Relaxed structures from a DFT study of TaN (P-6m2); WC-type structure, in hydrostatic tension

They can include metastable forms, forms that only their symmetry keeps from distorting, and reference structures, such as a clean host or a free molecule. Many lattices were held, and may come from another functional.

The crystal (TaN), relaxed in r2SCAN with its hydrostatic tensile strain held at 0.8%:
{"group": "P-6m2", "cell": {"a": 2.961, "c": 2.905}, "sites": [["N", "1d", "1/3", "2/3", 0.5], ["Ta", "1a", 0, 0, 0]]}

The crystal (TaN), relaxed in r2SCAN with its hydrostatic tensile strain held at 2%:
{"group": "P-6m2", "cell": {"a": 2.998, "c": 2.935}, "sites": [["N", "1d", "1/3", "2/3", 0.5], ["Ta", "1a", 0, 0, 0]]}

The crystal (TaN), relaxed in r2SCAN with its hydrostatic tensile strain held at 4%:
{"group": "P-6m2", "cell": {"a": 3.06, "c": 2.986}, "sites": [["N", "1d", "1/3", "2/3", 0.5], ["Ta", "1a", 0, 0, 0]]}

The crystal (TaN), relaxed in r2SCAN with its hydrostatic tensile strain held at 6%:
{"group": "P-6m2", "cell": {"a": 3.123, "c": 3.037}, "sites": [["N", "1d", "1/3", "2/3", 0.5], ["Ta", "1a", 0, 0, 0]]}

The crystal (TaN), relaxed in r2SCAN with its hydrostatic tensile strain held at 8%:
{"group": "P-6m2", "cell": {"a": 3.185, "c": 3.087}, "sites": [["N", "1d", "1/3", "2/3", 0.5], ["Ta", "1a", 0, 0, 0]]}

The crystal (TaN), relaxed in r2SCAN with its hydrostatic tensile strain held at 10%:
{"group": "P-6m2", "cell": {"a": 3.248, "c": 3.137}, "sites": [["N", "1d", "1/3", "2/3", 0.5], ["Ta", "1a", 0, 0, 0]]}

The crystal (TaN), relaxed in r2SCAN with its hydrostatic tensile strain held at 12%:
{"group": "P-6m2", "cell": {"a": 3.311, "c": 3.186}, "sites": [["N", "1d", "1/3", "2/3", 0.5], ["Ta", "1a", 0, 0, 0]]}

The crystal (TaN), relaxed in r2SCAN with its hydrostatic tensile strain held at 14%:
{"group": "P-6m2", "cell": {"a": 3.374, "c": 3.235}, "sites": [["N", "1d", "1/3", "2/3", 0.5], ["Ta", "1a", 0, 0, 0]]}

The crystal (TaN), relaxed in r2SCAN with its hydrostatic tensile strain held at 18%:
{"group": "P-6m2", "cell": {"a": 3.504, "c": 3.326}, "sites": [["N", "1d", "1/3", "2/3", 0.5], ["Ta", "1a", 0, 0, 0]]}

The crystal (TaN), relaxed in r2SCAN with its hydrostatic tensile strain held at 20%:
{"group": "P-6m2", "cell": {"a": 3.572, "c": 3.366}, "sites": [["N", "1d", "1/3", "2/3", 0.5], ["Ta", "1a", 0, 0, 0]]}

The crystal (TaN), relaxed in r2SCAN with its hydrostatic tensile strain held at 16%:
{"group": "P-6m2", "cell": {"a": 3.439, "c": 3.28}, "sites": [["N", "1d", "1/3", "2/3", 0.5], ["Ta", "1a", 0, 0, 0]]}

The crystal (TaN), relaxed in PBEsol with its hydrostatic tensile strain held at 0.8%:
{"group": "P-6m2", "cell": {"a": 2.95, "c": 2.892}, "sites": [["N", "1d", "1/3", "2/3", 0.5], ["Ta", "1a", 0, 0, 0]]}

The crystal (TaN), relaxed in PBEsol with its hydrostatic tensile strain held at 2%:
{"group": "P-6m2", "cell": {"a": 2.987, "c": 2.922}, "sites": [["N", "1d", "1/3", "2/3", 0.5], ["Ta", "1a", 0, 0, 0]]}

The crystal (TaN), relaxed in PBEsol with its hydrostatic tensile strain held at 4%:
{"group": "P-6m2", "cell": {"a": 3.05, "c": 2.972}, "sites": [["N", "1d", "1/3", "2/3", 0.5], ["Ta", "1a", 0, 0, 0]]}

The crystal (TaN), relaxed in PBEsol with its hydrostatic tensile strain held at 6%:
{"group": "P-6m2", "cell": {"a": 3.112, "c": 3.022}, "sites": [["N", "1d", "1/3", "2/3", 0.5], ["Ta", "1a", 0, 0, 0]]}

The crystal (TaN), relaxed in PBEsol with its hydrostatic tensile strain held at 8%:
{"group": "P-6m2", "cell": {"a": 3.174, "c": 3.072}, "sites": [["N", "1d", "1/3", "2/3", 0.5], ["Ta", "1a", 0, 0, 0]]}

The crystal (TaN), relaxed in PBEsol with its hydrostatic tensile strain held at 10%:
{"group": "P-6m2", "cell": {"a": 3.237, "c": 3.121}, "sites": [["N", "1d", "1/3", "2/3", 0.5], ["Ta", "1a", 0, 0, 0]]}

The crystal (TaN), relaxed in PBEsol with its hydrostatic tensile strain held at 12%:
{"group": "P-6m2", "cell": {"a": 3.3, "c": 3.17}, "sites": [["N", "1d", "1/3", "2/3", 0.5], ["Ta", "1a", 0, 0, 0]]}

The crystal (TaN), relaxed in PBEsol with its hydrostatic tensile strain held at 14%:
{"group": "P-6m2", "cell": {"a": 3.363, "c": 3.218}, "sites": [["N", "1d", "1/3", "2/3", 0.5], ["Ta", "1a", 0, 0, 0]]}

The crystal (TaN), relaxed in PBEsol with its hydrostatic tensile strain held at 18%:
{"group": "P-6m2", "cell": {"a": 3.493, "c": 3.307}, "sites": [["N", "1d", "1/3", "2/3", 0.5], ["Ta", "1a", 0, 0, 0]]}

The crystal (TaN), relaxed in PBEsol with its hydrostatic tensile strain held at 20%:
{"group": "P-6m2", "cell": {"a": 3.56, "c": 3.349}, "sites": [["N", "1d", "1/3", "2/3", 0.5], ["Ta", "1a", 0, 0, 0]]}

The crystal (TaN), relaxed in PBEsol with its hydrostatic tensile strain held at 16%:
{"group": "P-6m2", "cell": {"a": 3.428, "c": 3.262}, "sites": [["N", "1d", "1/3", "2/3", 0.5], ["Ta", "1a", 0, 0, 0]]}

The crystal (TaN), relaxed in RPBE with its hydrostatic tensile strain held at 0.8%:
{"group": "P-6m2", "cell": {"a": 2.989, "c": 2.933}, "sites": [["N", "1d", "1/3", "2/3", 0.5], ["Ta", "1a", 0, 0, 0]]}

The crystal (TaN), relaxed in RPBE with its hydrostatic tensile strain held at 2%:
{"group": "P-6m2", "cell": {"a": 3.027, "c": 2.964}, "sites": [["N", "1d", "1/3", "2/3", 0.5], ["Ta", "1a", 0, 0, 0]]}

The crystal (TaN), relaxed in RPBE with its hydrostatic tensile strain held at 4%:
{"group": "P-6m2", "cell": {"a": 3.089, "c": 3.016}, "sites": [["N", "1d", "1/3", "2/3", 0.5], ["Ta", "1a", 0, 0, 0]]}

The crystal (TaN), relaxed in RPBE with its hydrostatic tensile strain held at 6%:
{"group": "P-6m2", "cell": {"a": 3.152, "c": 3.067}, "sites": [["N", "1d", "1/3", "2/3", 0.5], ["Ta", "1a", 0, 0, 0]]}

The crystal (TaN), relaxed in RPBE with its hydrostatic tensile strain held at 8%:
{"group": "P-6m2", "cell": {"a": 3.215, "c": 3.118}, "sites": [["N", "1d", "1/3", "2/3", 0.5], ["Ta", "1a", 0, 0, 0]]}

The crystal (TaN), relaxed in RPBE with its hydrostatic tensile strain held at 10%:
{"group": "P-6m2", "cell": {"a": 3.278, "c": 3.169}, "sites": [["N", "1d", "1/3", "2/3", 0.5], ["Ta", "1a", 0, 0, 0]]}

The crystal (TaN), relaxed in RPBE with its hydrostatic tensile strain held at 12%:
{"group": "P-6m2", "cell": {"a": 3.341, "c": 3.22}, "sites": [["N", "1d", "1/3", "2/3", 0.5], ["Ta", "1a", 0, 0, 0]]}

The crystal (TaN), relaxed in RPBE with its hydrostatic tensile strain held at 14%:
{"group": "P-6m2", "cell": {"a": 3.406, "c": 3.268}, "sites": [["N", "1d", "1/3", "2/3", 0.5], ["Ta", "1a", 0, 0, 0]]}

The crystal (TaN), relaxed in RPBE with its hydrostatic tensile strain held at 18%:
{"group": "P-6m2", "cell": {"a": 3.537, "c": 3.358}, "sites": [["N", "1d", "1/3", "2/3", 0.5], ["Ta", "1a", 0, 0, 0]]}

The crystal (TaN), relaxed in RPBE with its hydrostatic tensile strain held at 20%:
{"group": "P-6m2", "cell": {"a": 3.605, "c": 3.401}, "sites": [["N", "1d", "1/3", "2/3", 0.5], ["Ta", "1a", 0, 0, 0]]}

The crystal (TaN), relaxed in RPBE with its hydrostatic tensile strain held at 16%:
{"group": "P-6m2", "cell": {"a": 3.472, "c": 3.313}, "sites": [["N", "1d", "1/3", "2/3", 0.5], ["Ta", "1a", 0, 0, 0]]}
